Relaxed structures: Fm-3m Ag(100) on R-3m TlErS2(0001)

10 cells of Ag(100) on 6 of TlErS2(0001), with [001] along [1-210]; the film is strained by +0.4% and −3.4% in the plane and +2.2% along its normal. The learned potential PET-MAD placed the film on the substrate, for up to three pairs of terminations. DFT then relaxed up to 6 Å on each side of the interface, with the rest of the substrate held and the rest of the film rigid, and the same atoms of each slab alone.

The interface (Ag60Er18S36Tl18), relaxed in r2SCAN+rVV10:
132
Lattice="-7.8907 0 0 -1.9727 -10.2504 0 0 0 48" pbc="T T F"
Tl -7.984 -6.885 6.715
Tl -2.065 -3.468 6.715
Tl -4.038 -0.051 6.715
S -5.955 -7.99 8.578
S -1.949 -7.952 8.643
S -7.928 -4.573 8.578
S -3.921 -4.535 8.643
S -2.01 -1.156 8.578
S -5.894 -1.118 8.643
Er -3.933 -9.101 10.084
Er -5.905 -5.684 10.084
Er -7.878 -2.268 10.084
Er -7.908 -9.117 10.16
Er -1.99 -5.7 10.16
Er -3.962 -2.284 10.16
S -3.978 -6.847 11.63
S -5.951 -3.43 11.63
S -0.033 -0.014 11.63
S -5.888 -10.227 11.65
S -7.861 -6.81 11.65
S -1.943 -3.393 11.65
Tl -5.918 -7.973 13.881
Tl -1.973 -7.973 13.881
Tl -7.891 -4.556 13.881
Tl -3.945 -4.556 13.881
Tl -5.918 -1.139 13.881
Tl -1.973 -1.139 13.881
S -7.891 -9.111 16.138
S -3.945 -9.111 16.138
S -5.918 -5.695 16.138
S -1.973 -5.695 16.138
S -7.891 -2.278 16.138
S -3.945 -2.278 16.138
Er -7.891 -6.834 17.616
Er -3.945 -6.834 17.616
Er -5.918 -3.417 17.616
Er -1.973 -3.417 17.616
Er -3.945 0 17.616
Er 0 0 17.616
S -5.918 -7.973 19.094
S -1.973 -7.973 19.094
S -7.891 -4.556 19.094
S -3.945 -4.556 19.094
S -5.918 -1.139 19.094
S -1.973 -1.139 19.094
Tl -7.891 -9.111 21.351
Tl -3.945 -9.111 21.351
Tl -5.918 -5.695 21.351
Tl -1.973 -5.695 21.351
Tl -7.891 -2.278 21.351
Tl -3.945 -2.278 21.351
S -9.836 -10.241 23.619
S -7.912 -6.841 23.599
S -3.922 -6.814 23.625
S -5.895 -3.402 23.633
S -2.004 -3.44 23.614
S -3.971 -0.015 23.606
Er -5.907 -7.958 25.06
Er -1.976 -7.98 25.093
Er -3.974 -4.565 25.13
Er -7.877 -4.548 25.071
Er -5.929 -1.146 25.121
Er -1.961 -1.139 25.051
S -3.948 -9.119 26.528
S -7.912 -2.284 26.547
S -7.863 -9.099 26.575
S -5.952 -5.715 26.557
S -1.956 -5.684 26.592
S -3.913 -2.251 26.601
Tl -5.713 -10.123 28.415
Tl -7.894 -6.837 28.389
Tl -1.88 -3.338 28.383
Ag -8.861 -8.389 30.892
Ag -4.912 -8.408 30.896
Ag -2.961 -6.355 30.901
Ag -4.91 -4.286 30.901
Ag -0.952 -4.332 30.942
Ag -6.892 -2.27 30.893
Ag -2.944 -2.235 30.919
Ag -0.949 -0.199 30.892
Ag -6.838 -6.34 30.967
Ag -4.96 -0.215 30.953
Ag -6.885 -8.407 32.987
Ag -2.938 -8.405 32.959
Ag -8.872 -6.351 32.992
Ag -4.906 -6.358 32.979
Ag -6.888 -4.301 32.977
Ag -2.945 -4.305 32.983
Ag -4.907 -2.253 32.969
Ag -0.966 -2.248 32.981
Ag -6.889 -0.2 32.968
Ag -2.926 -0.208 32.986
Ag -8.862 -8.402 35.046
Ag -4.908 -8.405 35.047
Ag -6.883 -6.355 35.046
Ag -4.914 -4.303 35.042
Ag -6.882 -2.253 35.038
Ag -4.915 -0.202 35.046
Ag -2.943 -6.356 35.057
Ag -0.965 -4.301 35.057
Ag -2.941 -2.256 35.057
Ag -0.962 -0.2 35.054
Ag -6.885 -8.403 37.142
Ag -2.939 -8.403 37.142
Ag -8.857 -6.353 37.142
Ag -4.912 -6.353 37.142
Ag -6.885 -4.303 37.142
Ag -2.939 -4.303 37.142
Ag -4.912 -2.253 37.142
Ag -0.967 -2.253 37.142
Ag -6.885 -0.203 37.142
Ag -2.939 -0.203 37.142
Ag -8.863 -8.408 39.234
Ag -4.917 -8.408 39.234
Ag -6.89 -6.358 39.234
Ag -2.945 -6.358 39.234
Ag -4.917 -4.308 39.234
Ag -0.972 -4.308 39.234
Ag -6.89 -2.258 39.234
Ag -2.945 -2.258 39.234
Ag -4.917 -0.208 39.234
Ag -0.972 -0.208 39.234
Ag -6.891 -8.406 41.288
Ag -2.946 -8.406 41.288
Ag -8.864 -6.356 41.288
Ag -4.918 -6.356 41.288
Ag -6.891 -4.306 41.288
Ag -2.946 -4.306 41.288
Ag -4.918 -2.256 41.288
Ag -0.973 -2.256 41.288
Ag -6.891 -0.206 41.288
Ag -2.946 -0.206 41.288

The strained slab of Fm-3m Ag(100) alone (Ag60), relaxed in r2SCAN+rVV10:
60
Lattice="-7.8907 0 0 -1.9727 -10.2504 0 0 0 24" pbc="T T F"
Ag -8.858 -8.404 6.838
Ag -4.912 -8.404 6.838
Ag -6.885 -6.354 6.838
Ag -2.939 -6.354 6.838
Ag -4.912 -4.303 6.838
Ag -0.967 -4.303 6.838
Ag -6.885 -2.253 6.838
Ag -2.939 -2.253 6.838
Ag -4.912 -0.203 6.838
Ag -0.967 -0.203 6.838
Ag -6.885 -8.404 8.889
Ag -2.939 -8.404 8.889
Ag -8.857 -6.354 8.889
Ag -4.912 -6.354 8.889
Ag -6.885 -4.304 8.889
Ag -2.939 -4.304 8.889
Ag -4.912 -2.254 8.889
Ag -0.967 -2.254 8.889
Ag -6.885 -0.204 8.889
Ag -2.939 -0.204 8.889
Ag -8.856 -8.404 10.951
Ag -4.911 -8.404 10.951
Ag -6.883 -6.354 10.951
Ag -2.938 -6.354 10.951
Ag -4.911 -4.303 10.951
Ag -0.965 -4.303 10.951
Ag -6.883 -2.253 10.951
Ag -2.938 -2.253 10.951
Ag -4.911 -0.203 10.951
Ag -0.965 -0.203 10.951
Ag -6.882 -8.403 13.044
Ag -2.937 -8.403 13.044
Ag -8.855 -6.353 13.044
Ag -4.91 -6.353 13.044
Ag -6.882 -4.303 13.044
Ag -2.937 -4.303 13.044
Ag -4.91 -2.253 13.044
Ag -0.964 -2.253 13.044
Ag -6.882 -0.203 13.044
Ag -2.937 -0.203 13.044
Ag -8.86 -8.408 15.135
Ag -4.915 -8.408 15.135
Ag -6.888 -6.358 15.135
Ag -2.942 -6.358 15.135
Ag -4.915 -4.308 15.135
Ag -0.97 -4.308 15.135
Ag -6.888 -2.258 15.135
Ag -2.942 -2.258 15.135
Ag -4.915 -0.208 15.135
Ag -0.97 -0.208 15.135
Ag -6.889 -8.407 17.19
Ag -2.943 -8.407 17.19
Ag -8.861 -6.356 17.19
Ag -4.916 -6.356 17.19
Ag -6.889 -4.306 17.19
Ag -2.943 -4.306 17.19
Ag -4.916 -2.256 17.19
Ag -0.971 -2.256 17.19
Ag -6.889 -0.206 17.19
Ag -2.943 -0.206 17.19
